Relaxed structures: I4/mcm Hf2Si(101) on P63/mmc Ru(10-11)

2 cells of Hf2Si(101) on 4 of Ru(10-11), with [11-1] along [2-1-1-3]; the film is strained by +1.4% and −4.8% in the plane and +0.8% along its normal. The learned potential PET-MAD placed the film on the substrate, for up to three pairs of terminations. DFT then relaxed up to 6 Å on each side of the interface, with the rest of the substrate held and the rest of the film rigid, and the same atoms of each slab alone.

The interface (24 Hf, 48 Ru and 12 Si atoms), relaxed in r2SCAN+rVV10:
84
Lattice="1.3496 4.8653 0 -9.4471 4.8653 0 0 0 36" pbc="T T F"
Ru -8.099 4.692 6.547
Ru -5.4 4.692 6.547
Ru -2.7 4.692 6.547
Ru -0.001 4.692 6.547
Ru -4.049 2.472 6.831
Ru -1.35 2.472 6.831
Ru -8.098 7.337 6.831
Ru -5.398 7.337 6.831
Ru -0.002 0.918 8.503
Ru -6.75 5.783 8.503
Ru -4.051 5.783 8.503
Ru -1.352 5.783 8.503
Ru -5.399 3.544 8.807
Ru -2.7 3.544 8.807
Ru 0 3.544 8.807
Ru -6.748 8.409 8.807
Ru -1.35 2.057 10.557
Ru -8.098 6.922 10.557
Ru -5.399 6.922 10.557
Ru -2.7 6.922 10.557
Ru -6.748 4.677 10.893
Ru -4.049 4.677 10.893
Ru -1.35 4.677 10.893
Ru -8.098 9.542 10.893
Ru -5.402 3.201 12.599
Ru -2.689 3.185 12.586
Ru 0.012 3.189 12.605
Ru -6.758 8.045 12.584
Ru -8.097 5.802 12.944
Ru -5.415 5.816 12.925
Ru -2.69 5.801 12.905
Ru -1.327 0.935 12.959
Ru -6.747 4.349 14.633
Ru -4.045 4.35 14.582
Ru -1.362 4.299 14.625
Ru -8.082 9.181 14.737
Ru -2.698 2.018 14.935
Ru 0.014 2.059 15.028
Ru -6.732 6.95 14.984
Ru -4.044 6.905 14.986
Ru -5.401 5.446 16.691
Ru -0.064 5.37 16.679
Ru -8.029 5.505 16.743
Ru -4.009 3.143 16.816
Ru -2.695 5.396 16.778
Ru -1.366 3.11 16.935
Ru -5.39 8.046 16.961
Ru -8.125 8.202 17.55
Si -2.833 1.887 18.584
Hf -0.098 1.381 18.763
Hf -4.899 3.934 18.905
Si -7.616 4.347 18.919
Hf -6.238 6.634 19.211
Hf -1.389 4.231 19.314
Hf -3.551 6.108 20.659
Hf -8.298 8.467 20.668
Si -3.454 3.475 21.112
Si -8.221 5.844 21.099
Hf -1.503 1.579 21.361
Hf -6.231 3.997 21.424
Hf -1.411 4.283 22.739
Hf -6.153 6.699 22.745
Si 0.576 2.406 23.081
Si -4.127 4.857 23.073
Hf -4.03 2.217 23.483
Hf -8.756 4.634 23.489
Hf -1.499 1.603 24.724
Hf -6.222 4.036 24.724
Si -0.035 3.826 25.148
Si -4.758 6.259 25.148
Hf -2.749 4.406 25.489
Hf -7.472 6.839 25.489
Hf -4.071 2.246 26.833
Hf -8.794 4.679 26.833
Si -0.701 5.264 27.153
Si -5.425 7.697 27.153
Hf -0.585 2.611 27.602
Hf -5.308 5.043 27.602
Hf -2.744 4.389 28.744
Hf -7.468 6.822 28.744
Si -2.728 1.782 29.356
Si -7.451 4.215 29.356
Hf 0.7 4.867 29.462
Hf -4.023 7.3 29.462

The strained slab of I4/mcm Hf2Si(101) alone (24 Hf and 12 Si atoms), relaxed in r2SCAN+rVV10:
36
Lattice="1.3496 4.8653 0 -9.4471 4.8653 0 0 0 24" pbc="T T F"
Hf -0.117 1.447 6.662
Hf -4.84 3.88 6.662
Si -2.849 2.004 6.8
Si -7.572 4.436 6.8
Hf -1.469 4.263 7.368
Hf -6.193 6.696 7.368
Hf -3.612 6.054 8.505
Hf -8.336 8.487 8.505
Si -3.486 3.402 8.96
Si -8.209 5.835 8.96
Hf -1.467 1.556 9.281
Hf -6.191 3.989 9.281
Hf -1.45 4.272 10.633
Hf -6.173 6.704 10.633
Si 0.57 2.415 10.962
Si -4.154 4.848 10.962
Hf -4.066 2.219 11.381
Hf -8.789 4.652 11.381
Hf -1.529 1.608 12.61
Hf -6.253 4.04 12.61
Si -0.065 3.831 13.034
Si -4.789 6.263 13.034
Hf -2.78 4.411 13.375
Hf -7.503 6.843 13.375
Hf -4.101 2.251 14.719
Hf -8.825 4.683 14.719
Si -0.732 5.268 15.039
Si -5.456 7.701 15.039
Hf -0.616 2.615 15.488
Hf -5.339 5.048 15.488
Hf -2.775 4.393 16.63
Hf -7.499 6.826 16.63
Si -2.758 1.787 17.242
Si -7.482 4.219 17.242
Hf 0.67 4.871 17.348
Hf -4.054 7.304 17.348
